Relaxed point defects in MgZnO2 (I41/amd)

Each is one defect in a periodic cell, named by the atoms that it adds and removes. Nearby atoms may have rearranged, and its site needn't be the most stable one. Unless it was free, the lattice is the bulk crystal's, which may come from another functional.

O in place of one Zn atom (Mg20O41Zn19, charge +2), loosely relaxed in r2SCAN:
80
Lattice="-8.4587 4.2294 0 -4.2294 -8.4587 0 4.2294 0 8.5071" pbc="T T T"
Zn -6.355 -6.354 0.025
O -4.229 -6.343 0.003
O -8.472 -2.128 0.03
Zn -6.344 -2.114 -0.001
Zn -2.128 -2.107 0.016
O -8.47 2.109 0.003
O -4.233 -2.127 0.057
Mg -4.237 0.003 0.08
O -4.241 2.129 0.06
O 0.006 0.004 1.931
Zn -10.6 -4.235 1.987
Mg -4.225 -6.389 2.124
O -8.495 -4.229 2.125
Zn -6.319 -4.242 2.102
O -4.201 -4.246 2.095
Zn -2.11 -4.216 2.105
Mg -8.465 -2.132 2.113
Mg -4.225 -2.114 2.132
Mg -0.006 -2.07 2.136
O -8.465 -0.014 2.092
Zn -6.366 -0.013 2.107
O -4.276 0.006 2.118
Mg -4.242 2.117 2.141
O -2.121 -6.388 2.175
O -6.343 -6.335 2.174
O -6.354 -2.146 2.165
O -2.109 -2.107 2.165
Zn -2.049 0.007 2.2
O -6.368 2.156 2.179
Mg -2.121 -6.266 4.245
O -4.198 -6.214 4.222
Zn -8.316 -4.244 4.233
O -4.232 -2.164 4.219
O 0.016 -2.247 4.224
O -8.482 -2.141 4.213
Mg -6.331 -2.118 4.248
O 0.492 0.069 4.239
O -4.29 2.18 4.224
O -6.29 -4.243 4.285
Zn -4.214 -4.194 4.252
O -2.103 -4.212 4.281
Mg -2.075 -2.054 4.255
Zn -8.465 -0.03 4.254
O -6.342 -0.024 4.284
Zn -4.24 -0.006 4.254
O -2.255 0.007 4.275
O 1.882 0.021 4.308
Mg -6.376 2.043 4.25
Mg -2.077 2.053 4.251
O -2.125 -6.367 6.322
O -8.501 -4.23 6.34
O -6.349 -2.128 6.33
O -2.115 -2.114 6.35
O 2.09 -2.101 6.329
Mg -2.081 -0.006 6.343
O -2.107 2.106 6.327
Zn -4.229 -6.404 6.37
Zn -0.004 -6.345 6.38
Mg -6.313 -4.245 6.367
O -4.211 -4.238 6.402
Mg -2.114 -4.223 6.389
O -0.008 -4.24 6.407
Zn -4.22 -2.108 6.382
Zn -0.013 -2.067 6.355
Mg -6.359 -0.006 6.39
O -4.254 -0.001 6.416
Zn -4.24 2.097 6.361
Mg 2.058 -0.008 6.462
O -0.016 -0.008 6.592
Mg -8.469 -4.235 8.43
O -6.343 -4.239 8.42
Mg -4.221 -4.24 8.49
O -2.117 -4.242 8.478
Mg -0.001 -4.227 8.499
Zn -6.352 -2.112 8.481
O -6.348 -0.006 8.475
Mg -4.235 0.001 8.497
O -2.139 -0.005 8.491
O 2.117 0.008 8.502
Zn -2.123 2.09 8.481

O in place of one Zn atom (Mg20O41Zn19, charge -2), loosely relaxed in r2SCAN:
80
Lattice="-8.4587 4.2294 0 -4.2294 -8.4587 0 4.2294 0 8.5071" pbc="T T T"
O -4.221 -6.329 0.015
Mg -4.221 -4.226 0
Zn -10.571 -2.131 0.013
Zn -6.325 -2.133 0.019
Mg -8.478 0.005 0.038
O -6.343 0 0.041
Mg -4.216 0.006 0.037
O -8.446 2.1 0.027
Zn -6.326 2.154 0.033
O -8.445 -2.113 0.058
O -4.214 -2.112 0.062
O -4.212 2.119 0.065
Zn -2.054 -0.001 1.943
O 0.115 0.002 1.877
O -6.341 -6.308 2.138
O -8.459 -4.219 2.071
Zn -6.328 -4.239 2.141
O -4.232 -4.225 2.054
Mg -8.462 -2.124 2.132
Mg -4.204 -2.134 2.129
O -2.107 -2.144 2.146
O -8.46 -0.012 2.073
Zn -6.383 0.009 2.131
O -4.19 -0.007 2.093
Mg -4.208 2.137 2.137
Mg -4.22 -6.415 2.174
O -2.1 -6.319 2.17
Zn -10.617 -4.215 2.232
Zn -2.117 -4.224 2.156
O -6.333 -2.114 2.177
Mg 0.007 -2.031 2.185
O -6.318 2.097 2.179
O -1.353 0.013 3.749
O -4.199 -6.163 4.225
O 0.042 -2.28 4.232
O -4.236 -2.152 4.203
O -8.445 -2.085 4.214
Zn -4.373 0.003 4.189
Mg -2.02 2.032 4.244
O -4.22 2.101 4.209
Mg -2.157 -6.377 4.255
Zn -8.439 -4.25 4.266
Zn -0.012 -4.252 4.261
O -10.441 -4.218 4.295
O -6.375 -4.231 4.294
Zn -4.198 -4.196 4.257
O -2.094 -4.207 4.306
Mg -6.349 -2.136 4.257
Mg -2.019 -2.048 4.259
O -6.331 -0.027 4.304
Mg -6.393 2.18 4.259
O -2.513 -0.035 4.694
Zn -4.217 -6.425 6.272
O -2.107 -6.342 6.34
O -6.336 -2.119 6.33
Zn 0.004 -2.034 6.282
Mg 2.068 0 6.328
O -6.332 2.112 6.339
O -8.434 -4.234 6.419
Mg -6.304 -4.241 6.367
O -4.205 -4.207 6.439
Mg -2.103 -4.221 6.376
O 0.012 -4.241 6.45
Zn -8.456 -2.116 6.377
Zn -4.208 -2.097 6.377
O -2.094 -2.129 6.391
Mg -6.352 -0.006 6.397
Zn -4.202 2.083 6.353
O -2.088 2.12 6.369
O -4.261 -0.013 6.512
Mg -2.062 0.001 6.559
O -0.005 0.001 6.56
Mg -8.408 -4.231 8.435
O -6.298 -4.22 8.419
O 2.136 0.005 8.434
Zn -2.104 -6.315 8.479
Mg -4.224 -4.231 8.502
O -2.109 -4.222 8.465
Zn 2.127 -2.132 8.478
O -6.349 -0.01 8.476

O in place of one Zn atom (Mg20O41Zn19, charge -4), loosely relaxed in r2SCAN:
80
Lattice="-8.4587 4.2294 0 -4.2294 -8.4587 0 4.2294 0 8.5071" pbc="T T T"
Zn -6.326 -6.309 0
Mg -4.244 -4.26 0.049
O -2.184 -4.266 0.028
Zn -2.112 -2.164 0.003
Zn -6.349 -2.128 0.033
O -6.369 0.028 0.042
Mg -4.278 0.018 0.018
O -8.488 2.109 0.017
Zn -10.6 -2.211 0.071
O -8.447 -2.116 0.081
O -4.236 -2.099 0.066
Mg -8.527 0.023 0.113
O -4.214 2.118 0.066
Zn -6.387 2.251 0.076
O 0.627 -0.006 1.56
Zn -2.251 -0.014 1.925
O -6.381 -6.296 2.137
O -8.433 -4.218 2.05
O -4.265 -4.186 2.076
O -2.149 -2.181 2.141
Mg -8.451 -2.113 2.142
Mg -4.24 -2.141 2.145
O -8.465 -0.047 2.112
Zn -6.425 0.04 2.124
O -4.251 -0.012 2.064
O -2.074 -6.29 2.212
Zn -6.295 -4.278 2.201
Zn -2.152 -4.228 2.199
O -6.355 -2.091 2.173
O -6.295 2.063 2.209
Mg -4.214 2.128 2.151
Mg -4.245 -6.792 2.313
Zn -10.391 -4.213 2.323
Mg -0.027 -1.682 2.296
O -0.966 0.001 3.235
Zn -4.178 -4.2 4.225
Zn -0.049 -4.215 4.229
O -4.304 -2.167 4.194
O -8.449 -2.089 4.226
Mg -1.907 -1.678 4.206
Zn -4.431 -0.005 4.226
Mg -1.895 1.622 4.207
O -4.294 2.128 4.206
Mg -2.139 -6.36 4.286
O -4.182 -6.177 4.267
Zn -8.396 -4.28 4.32
O -2.08 -4.254 4.322
O -10.429 -4.209 4.333
O -6.379 -4.167 4.273
O 0.059 -2.256 4.276
Mg -6.368 -2.115 4.257
O -6.363 -0.015 4.333
Mg -6.391 2.167 4.289
O -2.706 -0.032 4.801
Zn -4.23 -6.399 6.309
Mg -6.257 -4.262 6.27
O -6.361 -2.109 6.315
Zn -4.205 -2.047 6.327
Zn -0.007 -2.038 6.322
Mg 2.047 -0.004 6.34
Zn -4.18 2.016 6.324
O -2.105 -6.352 6.364
O -8.453 -4.252 6.376
O -4.149 -4.192 6.385
Mg -2.094 -4.187 6.356
Zn -8.451 -2.106 6.372
O -2.089 -2.116 6.43
O 2.101 -2.111 6.37
O -2.085 2.112 6.357
O -0.004 -4.228 6.475
Mg -6.395 -0.02 6.452
Mg -2.142 0.011 6.57
O -0.026 0.011 6.558
O -4.4 -0.014 6.668
O -6.177 -4.216 8.207
Mg -8.399 -4.241 8.315
O 2.124 -0.001 8.439
O -0.021 -6.346 8.488
Mg -4.198 -4.217 8.45
O -2.113 -4.222 8.465

O in place of one Zn atom (Mg20O41Zn19, charge -1, atomic moments summing to 0.9 μB), loosely relaxed in r2SCAN:
80
Lattice="-8.4587 4.2294 0 -4.2294 -8.4587 0 4.2294 0 8.5071" pbc="T T T"
O -4.225 -6.325 0.015
Zn -10.573 -2.128 0.01
Zn -6.327 -2.13 0.018
Mg -8.475 0.004 0.027
O -6.345 0.001 0.037
Mg -4.211 0.006 0.042
O -8.449 2.096 0.023
Zn -6.324 2.151 0.035
O -8.445 -2.11 0.051
O -4.219 -2.113 0.061
O -4.207 2.118 0.072
Zn -2.037 -0.001 1.947
O 0.107 0 1.879
O -8.446 -4.223 2.081
Zn -6.328 -4.239 2.126
O -4.234 -4.224 2.065
Zn -2.118 -4.228 2.128
Mg -8.46 -2.124 2.124
Mg -4.208 -2.128 2.124
O -8.462 -0.008 2.087
Zn -6.372 0.009 2.119
O -4.181 -0.009 2.11
Mg -4.207 2.128 2.14
Mg -4.216 -6.409 2.164
O -6.333 -6.336 2.172
O -2.101 -6.322 2.168
Zn -10.614 -4.216 2.205
O -6.333 -2.111 2.178
O -2.11 -2.138 2.156
Mg 0.005 -2.045 2.161
O -6.322 2.1 2.186
O -1.287 -0.03 3.783
O -4.214 -6.157 4.226
O 0.012 -2.278 4.227
O -4.234 -2.153 4.207
O -8.448 -2.077 4.212
Zn -4.368 0.005 4.209
O -4.205 2.096 4.221
Mg -6.267 -6.359 4.266
Mg -2.158 -6.383 4.252
O -10.433 -4.223 4.285
Zn -8.441 -4.24 4.265
O -6.379 -4.224 4.296
Zn -4.204 -4.195 4.257
O -2.096 -4.219 4.302
Mg -6.35 -2.133 4.256
Mg -2.055 -2.108 4.257
Zn -8.466 -0.03 4.259
O -6.35 -0.013 4.295
Mg -6.391 2.183 4.258
O -2.459 -0.027 4.658
Zn -4.216 -6.423 6.297
O -2.108 -6.345 6.336
O -6.338 -2.115 6.329
Zn -0.002 -2.029 6.312
Mg 2.066 0 6.33
O -6.342 2.113 6.332
O -8.434 -4.232 6.412
Mg -6.305 -4.234 6.378
O -4.208 -4.21 6.431
Mg -2.108 -4.228 6.385
O 0.004 -4.234 6.431
Zn -8.455 -2.118 6.384
Zn -4.213 -2.102 6.39
O -2.1 -2.121 6.374
Mg -6.358 -0.002 6.397
Zn -4.211 2.095 6.374
O -2.09 2.122 6.37
O -4.254 -0.01 6.472
Mg -2.057 0.008 6.556
O -0.004 0.003 6.559
Mg -8.412 -4.23 8.433
O -6.299 -4.221 8.428
O 2.137 0.003 8.438
Zn -2.105 -6.322 8.478
Mg -4.223 -4.234 8.503
O -2.108 -4.225 8.471
Mg 0.007 -4.224 8.504
Zn 2.122 -2.127 8.476
O -6.347 -0.006 8.47

O in place of one Zn atom (Mg20O41Zn19, charge -3, atomic moments summing to 0.9 μB), loosely relaxed in r2SCAN:
80
Lattice="-8.4587 4.2294 0 -4.2294 -8.4587 0 4.2294 0 8.5071" pbc="T T T"
O -4.243 -6.334 0.004
Mg -4.237 -4.244 0.025
Zn -10.591 -2.171 0.048
Zn -6.341 -2.125 0.019
O -6.36 0.01 0.015
Mg -4.257 0.008 0.025
O -8.472 2.103 0.023
Zn -6.363 2.183 0.049
O -8.453 -2.112 0.072
O -4.232 -2.114 0.064
Mg -8.497 0.016 0.069
O -4.222 2.119 0.062
O 0.412 0.006 1.708
Zn -2.223 -0.012 1.972
O -6.376 -6.301 2.14
O -8.462 -4.215 2.063
O -4.255 -4.227 2.066
O -2.139 -2.165 2.148
Mg -8.455 -2.108 2.138
Mg -4.233 -2.144 2.138
O -8.457 -0.011 2.091
Zn -6.398 0.026 2.133
O -4.24 -0.013 2.072
Mg -4.222 2.13 2.146
Mg -4.233 -6.553 2.232
O -2.081 -6.288 2.198
Zn -6.32 -4.258 2.176
Zn -2.132 -4.223 2.185
O -6.348 -2.109 2.178
Mg -0.008 -1.884 2.245
O -6.306 2.076 2.196
Zn -10.482 -4.21 2.272
O -0.929 0.009 3.316
Zn -4.19 -4.197 4.25
O -4.275 -2.173 4.203
O -8.449 -2.077 4.22
Mg -1.98 1.84 4.232
O -4.26 2.126 4.211
Mg -2.155 -6.365 4.276
O -4.194 -6.156 4.262
Zn -8.418 -4.259 4.309
O -10.429 -4.21 4.316
O -6.383 -4.205 4.287
O -2.087 -4.209 4.32
Zn -0.025 -4.239 4.251
O 0.051 -2.283 4.269
Mg -6.358 -2.123 4.263
Mg -1.997 -1.906 4.253
O -6.324 -0.023 4.322
Zn -4.363 0 4.26
Mg -6.39 2.17 4.279
O -2.547 -0.033 4.65
Zn -4.23 -6.414 6.297
Mg -6.286 -4.253 6.322
O -6.352 -2.117 6.331
Zn -0.004 -2.032 6.303
Mg 2.053 -0.001 6.337
Zn -4.196 2.055 6.344
O -2.106 -6.345 6.359
O -8.449 -4.239 6.405
O -4.186 -4.198 6.425
Mg -2.105 -4.205 6.371
Zn -8.455 -2.112 6.377
Zn -4.217 -2.078 6.372
O -2.102 -2.123 6.408
Mg -6.377 -0.013 6.426
O -6.344 2.116 6.365
O -2.096 2.115 6.363
O 0 -4.236 6.468
Mg -2.116 0 6.497
O -4.335 -0.014 6.584
O -0.013 0.006 6.561
O -6.246 -4.224 8.31
Mg -8.401 -4.236 8.375
Zn -2.109 -6.317 8.501
O 2.078 -4.255 8.506
Mg -4.219 -4.226 8.482
O -2.118 -4.221 8.469
Zn 2.118 -2.146 8.505
O 2.132 0.001 8.461

Mg in place of one O atom (Mg21O39Zn20, charge +2), loosely relaxed in r2SCAN:
80
Lattice="-8.4587 4.2294 0 -4.2294 -8.4587 0 4.2294 0 8.5071" pbc="T T T"
Zn -6.328 -6.35 0.004
O -4.218 -6.364 0.01
O -8.469 -2.151 0.004
O -4.246 -2.114 0.043
O -6.391 0.011 0.006
Mg -4.224 0.005 0.071
O -4.264 2.147 0.069
Zn -10.241 -4.073 1.715
O -8.476 -0.116 2.042
Mg -8.642 1.769 1.956
O -2.139 -6.407 2.142
O -6.339 -6.333 2.147
Mg -4.254 -6.262 2.081
Zn -2.181 -4.293 2.114
O -8.37 -4.222 2.057
Zn -6.302 -4.214 2.117
O -4.23 -4.226 2.06
O -2.145 -2.151 2.129
Mg -8.4 -2.111 2.115
Mg -4.218 -2.104 2.117
Zn -6.332 -0.052 2.117
O -4.255 0.032 2.106
Zn -1.829 0.003 2.11
Mg -4.191 2.111 2.12
O -6.329 -2.13 2.151
O -6.465 2.319 2.165
Mg 0.722 -0.6 3.039
O -0.003 -2.108 4.088
Mg -6.414 -6.271 4.213
O -4.243 -6.254 4.154
Mg -2.128 -6.346 4.24
Zn -4.228 -4.182 4.247
O -8.487 -2.143 4.192
Mg -6.351 -2.118 4.23
O -4.224 -2.106 4.198
Mg -2.104 -2.095 4.227
O -6.364 0.003 4.242
Zn -4.223 -0.009 4.207
O -4.263 2.148 4.196
Zn -8.501 -4.216 4.252
O -6.359 -4.214 4.27
O -2.097 -4.23 4.252
Zn -0.01 -4.244 4.251
O -2.15 0.024 4.335
Mg -6.305 2.043 4.315
O 1.983 0.007 4.352
Zn -0.287 0.414 4.786
O -2.16 -6.344 6.335
Mg -6.354 -4.217 6.316
Mg -2.091 -4.219 6.337
Zn -8.48 -2.118 6.336
O -6.36 -2.107 6.294
Zn -4.233 -2.118 6.322
O -2.103 -2.103 6.328
O 2.078 -2.13 6.339
O -2.086 2.099 6.312
O -8.486 -4.244 6.371
O -4.216 -4.204 6.382
O 0 -4.23 6.385
Zn -0.018 -2.129 6.396
Mg -6.361 -0.011 6.351
O -4.258 -0.005 6.398
Mg 2.099 -0.005 6.4
Zn -4.239 2.101 6.366
Zn -4.227 -6.221 6.536
Mg -2.211 -0.021 6.466
O -0.028 -0.025 6.578
O -6.353 -4.241 8.339
Mg -8.476 -4.237 8.407
Mg -4.12 -4.204 8.42
O -2.09 -4.239 8.426
Zn -6.361 -2.076 8.38
Mg -0.009 -4.219 8.477
Zn -2.097 -2.127 8.506
Zn 2.058 -2.109 8.465
Mg -4.269 -0.083 8.455
O -6.357 -0.012 8.453
O 2.12 0.006 8.47
O -4.258 2.093 8.503
Zn -2.153 2.092 8.488

Mg in place of one O atom (Mg21O39Zn20, charge +4), loosely relaxed in r2SCAN:
80
Lattice="-8.4587 4.2294 0 -4.2294 -8.4587 0 4.2294 0 8.5071" pbc="T T T"
O -4.203 -6.41 0.047
O -8.474 -2.153 0.007
Zn -6.343 -2.124 0.005
Mg -8.535 -0.034 0
O -6.428 0.034 0.046
O -2.047 0.011 0.038
O -4.244 -2.106 0.073
Mg -4.281 0.019 0.081
O -8.479 2.161 0.06
O -4.273 2.155 0.078
Zn -10.084 -4.172 1.564
Mg -4.266 -6.162 2.049
O -8.272 -4.24 2.046
O -6.298 -6.424 2.119
Zn -6.281 -4.206 2.095
O -4.193 -4.208 2.102
Zn -2.142 -4.243 2.105
Mg -8.405 -2.132 2.116
O -6.336 -2.119 2.148
Mg -4.25 -2.103 2.122
O -2.113 -2.045 2.143
O -8.518 -0.062 2.098
Zn -6.374 -0.07 2.126
Zn -2.287 -0.002 2.121
O -4.326 0.055 2.091
Mg -8.546 1.898 2.067
Mg -4.174 2.136 2.125
O -10.676 -2.401 2.166
O -6.581 2.555 2.172
Mg 0.96 -0.063 3.158
O -4.196 -6.823 3.945
O -0.016 -1.728 4.021
O -6.267 -4.297 4.226
O -2.114 -4.253 4.217
Zn -8.439 -4.249 4.24
Zn -4.218 -4.155 4.249
O -8.445 -2.133 4.18
Mg -6.353 -2.134 4.22
O -4.257 -2.094 4.201
Mg -2.163 -2.091 4.218
O -6.43 0.084 4.21
O -4.248 2.107 4.172
Mg -2.144 2.084 4.198
Mg -2.075 -6.405 4.285
Zn -8.475 -0.076 4.262
Zn -4.335 0.009 4.264
O -2.318 -0.007 4.252
Mg -6.32 2.149 4.306
O -10.423 -4.239 4.458
Zn -0.526 -0.006 4.877
Mg -6.316 -4.26 6.264
O -4.182 -4.265 6.317
Mg -2.076 -4.23 6.326
Zn -8.456 -2.139 6.32
O -6.355 -2.101 6.273
Zn -4.255 -2.107 6.336
O -2.095 -2.075 6.314
Zn -4.254 2.117 6.32
O -2.069 2.051 6.282
O -2.134 -6.338 6.35
O -8.423 -4.259 6.351
O -0.004 -4.215 6.36
O 2.061 -2.123 6.371
Mg -6.378 0.014 6.359
O -4.314 0.022 6.446
Mg 2.117 -0.004 6.423
Zn -4.219 -6.329 6.505
Zn -0.007 -2.135 6.508
Mg -2.323 -0.003 6.537
O 0.021 0.01 6.641
Mg -8.443 -4.241 8.29
O -6.356 -4.236 8.255
Mg -4.057 -4.225 8.348
O -2.048 -4.239 8.419
Zn -6.358 -2.091 8.37
Zn -2.158 2.109 8.45
Zn -2.094 -6.356 8.491
O 2.081 -4.253 8.503
Mg 0.004 -4.215 8.468
Zn 2.097 -2.097 8.498

Mg in place of one O atom (Mg21O39Zn20, charge +3, atomic moments summing to 0.5 μB), loosely relaxed in r2SCAN:
80
Lattice="-8.4587 4.2294 0 -4.2294 -8.4587 0 4.2294 0 8.5071" pbc="T T T"
O -4.212 -6.365 0.015
O -8.47 -2.145 0.007
Zn -6.339 -2.121 0.008
O -6.416 0.023 0.038
O -8.477 2.128 0.034
O -8.494 -6.304 0.064
O -4.244 -2.114 0.066
Mg -4.252 0.015 0.076
Zn -10.109 -4.187 1.606
Mg -4.277 -6.209 2.044
O -8.288 -4.231 2.047
O -6.317 -6.381 2.125
Zn -2.147 -4.258 2.105
Zn -6.288 -4.208 2.102
O -4.205 -4.231 2.101
Mg -8.408 -2.12 2.116
O -6.333 -2.112 2.15
Mg -4.237 -2.105 2.123
O -2.127 -2.093 2.141
O -8.51 -0.048 2.097
Zn -6.36 -0.043 2.125
O -4.281 0.039 2.091
Zn -2.139 -0.004 2.109
Mg -8.55 1.926 2.053
Mg -4.184 2.12 2.125
O -10.642 -2.347 2.154
O -6.494 2.44 2.17
Mg 0.856 -0.084 3.101
O -4.207 -6.693 4.039
O -0.018 -1.796 4.065
O -6.293 -4.278 4.245
O -2.112 -4.25 4.229
Zn -8.465 -4.246 4.248
Zn -4.225 -4.181 4.244
O -8.453 -2.139 4.185
Mg -6.354 -2.13 4.222
O -4.255 -2.103 4.2
Mg -2.164 -2.1 4.217
Zn -4.312 0.009 4.244
O -6.415 0.07 4.221
O -4.25 2.117 4.186
Mg -2.153 2.101 4.205
Mg -2.092 -6.399 4.272
Zn -8.475 -0.07 4.257
O -2.291 -0.003 4.274
Mg -6.331 2.151 4.293
O -6.254 4.224 4.407
Zn -0.484 0.013 4.854
O -2.135 -6.338 6.343
Mg -6.334 -4.25 6.285
O -4.19 -4.256 6.324
Mg -2.08 -4.23 6.326
Zn -8.463 -2.133 6.333
O -6.355 -2.103 6.278
Zn -4.251 -2.111 6.327
O -2.098 -2.082 6.315
Zn -4.251 2.121 6.339
O -2.076 2.062 6.293
O -8.443 -4.248 6.384
O -0.003 -4.208 6.358
O 2.068 -2.123 6.36
Mg -6.371 0.009 6.354
O -4.303 0.012 6.438
Mg 2.118 -0.003 6.408
Zn -4.218 -6.323 6.472
Zn -0.003 -2.139 6.486
Mg -2.306 -0.005 6.525
O 0.007 0.002 6.628
O -6.339 -4.232 8.282
Mg -8.458 -4.235 8.377
Mg -4.077 -4.221 8.357
O -2.063 -4.231 8.414
Zn -6.355 -2.088 8.377
Zn -2.108 -6.352 8.488
O 2.084 -4.25 8.489
Mg -0.001 -4.216 8.471
Zn 2.091 -2.103 8.492
Mg -4.3 -0.034 8.503
O 2.144 0.009 8.504
Zn -2.147 2.101 8.453

Zn in place of one O atom (Mg20O39Zn21, charge +2), loosely relaxed in r2SCAN:
80
Lattice="-8.4587 4.2294 0 -4.2294 -8.4587 0 4.2294 0 8.5071" pbc="T T T"
O -4.224 -6.35 0.035
O -8.46 -2.138 0.008
O -4.227 -2.1 0.046
Mg -4.263 0.006 0.026
O -8.462 2.117 0.041
O -4.229 2.124 0.055
Zn -10.361 -4.232 2.043
O -6.316 -6.356 2.144
O -2.142 -6.377 2.131
Mg -4.234 -6.071 2.069
O -8.41 -4.237 2.076
Zn -6.343 -4.199 2.117
Zn -2.117 -4.233 2.108
O -4.215 -4.15 2.07
Mg -8.442 -2.126 2.111
Mg -4.245 -2.119 2.125
O -2.088 -2.091 2.145
O -8.482 -0.096 2.069
Zn -6.35 -0.04 2.128
O -4.267 0.005 2.09
Zn -2.297 0 2.067
Mg -8.46 1.829 2.073
O -6.37 2.126 2.144
Mg -4.223 2.115 2.122
O -6.345 -2.119 2.16
Zn 0.029 -0.009 2.475
O -4.225 -6.398 4.144
O -0.006 -2.067 4.145
Mg -6.326 -6.35 4.234
Mg -2.127 -6.364 4.228
O -8.472 -2.149 4.2
Mg -6.345 -2.119 4.242
O -4.218 -2.085 4.209
Mg -2.103 -2.102 4.237
Mg -6.365 2.121 4.235
O -4.231 2.114 4.195
Zn -0.01 -4.268 4.274
Zn -8.434 -4.241 4.267
O -6.31 -4.242 4.266
Zn -4.216 -4.198 4.269
O -2.111 -4.234 4.26
O -6.376 0.006 4.269
Zn -4.254 0.007 4.272
O -2.07 0.006 4.287
O 2.059 -0.009 4.275
Zn -0.013 0.002 4.681
O -2.127 -6.357 6.325
Mg -6.326 -4.236 6.346
Zn -8.462 -2.109 6.347
O -6.351 -2.123 6.32
O -2.092 -2.105 6.328
O 2.093 -2.106 6.328
O -2.098 2.104 6.328
Zn -4.227 -6.296 6.444
O -8.456 -4.245 6.371
O -4.219 -4.232 6.391
Mg -2.109 -4.23 6.358
O -0.003 -4.231 6.397
Zn -0.001 -2.154 6.443
Zn -4.225 -2.117 6.358
Mg -6.35 -0.004 6.362
O -4.238 0.005 6.399
Mg -2.162 -0.002 6.425
Mg 2.142 -0.003 6.405
Zn -4.233 2.095 6.351
O 0 0.01 6.555
Mg -8.443 -4.233 8.358
Zn -2.107 -6.332 8.489
O -6.344 -4.242 8.451
Mg -4.194 -4.223 8.47
O -2.099 -4.228 8.455
Mg 0.003 -4.196 8.47
Zn -6.343 -2.118 8.464
Zn -2.118 -2.117 8.502
Zn 2.119 -2.119 8.49
Mg -4.247 -0.05 8.469
O -6.348 -0.002 8.457
O -2.144 -0.003 8.491
O 2.14 0.005 8.484
Zn -2.123 2.103 8.492

Zn in place of one O atom (Mg20O39Zn21, charge +4), relaxed in r2SCAN:
80
Lattice="-8.4587 4.2294 0 -4.2294 -8.4587 0 4.2294 0 8.5071" pbc="T T T"
O -4.205 -6.404 0.042
Zn -6.345 -2.124 0.008
Mg -8.534 -0.032 0.002
O -6.42 0.022 0.035
O -2.042 0.008 0.035
O -4.242 -2.109 0.072
Mg -4.272 0.012 0.079
O -4.253 2.139 0.069
O -8.469 2.164 0.06
Zn -10.171 -4.204 1.668
Mg -4.256 -6.167 2.043
O -8.311 -4.239 2.029
O -6.296 -6.421 2.126
Zn -6.297 -4.208 2.089
O -4.199 -4.207 2.103
Zn -2.142 -4.217 2.099
O -10.641 -2.329 2.137
Mg -8.412 -2.13 2.104
O -6.342 -2.117 2.149
Mg -4.257 -2.102 2.122
O -2.108 -2.046 2.145
O -8.516 -0.055 2.097
Zn -6.371 -0.046 2.126
O -4.313 0.041 2.094
Zn -2.271 -0.002 2.116
Mg -8.526 1.911 2.059
Mg -4.195 2.125 2.121
O -6.481 2.386 2.155
Zn 0.866 -0.043 3.182
O -4.193 -6.751 3.977
O -0.007 -1.746 4.008
O -6.274 -4.291 4.231
Zn -8.409 -4.242 4.233
Zn -4.222 -4.159 4.247
O -2.11 -4.243 4.221
O -8.446 -2.138 4.178
Mg -6.354 -2.129 4.221
O -4.259 -2.095 4.205
Mg -2.174 -2.097 4.215
O -6.427 0.071 4.225
O -4.243 2.112 4.179
Mg -2.159 2.094 4.2
Mg -2.067 -6.386 4.267
Zn -8.471 -0.085 4.256
Zn -4.337 0.008 4.26
O -2.312 -0.004 4.25
Mg -6.317 2.141 4.287
O -10.417 -4.237 4.415
Zn -0.544 0.005 4.895
O -2.126 -6.341 6.335
Mg -6.316 -4.258 6.284
O -4.189 -4.262 6.326
Mg -2.084 -4.226 6.333
Zn -8.457 -2.134 6.328
O -6.361 -2.109 6.283
Zn -4.259 -2.111 6.341
O -2.086 -2.071 6.304
O -2.063 2.049 6.287
Zn -4.259 2.115 6.322
O -8.428 -4.26 6.352
O -0.007 -4.211 6.359
O 2.063 -2.116 6.356
Mg -6.381 0.012 6.36
O -4.318 0.024 6.444
Mg 2.125 -0.003 6.417
Zn -4.206 -6.324 6.505
Zn -0.003 -2.14 6.515
Mg -2.338 -0.008 6.54
O 0.047 0.005 6.634
Mg -8.438 -4.238 8.303
O -6.344 -4.242 8.304
Mg -4.096 -4.225 8.382
O -2.061 -4.238 8.425
Zn -6.349 -2.092 8.387
Zn -2.14 2.096 8.446
Zn -2.1 -6.355 8.492
Mg 0.001 -4.216 8.471
O 2.081 -4.241 8.496
O -4.24 -2.143 8.504
Zn 2.102 -2.097 8.497
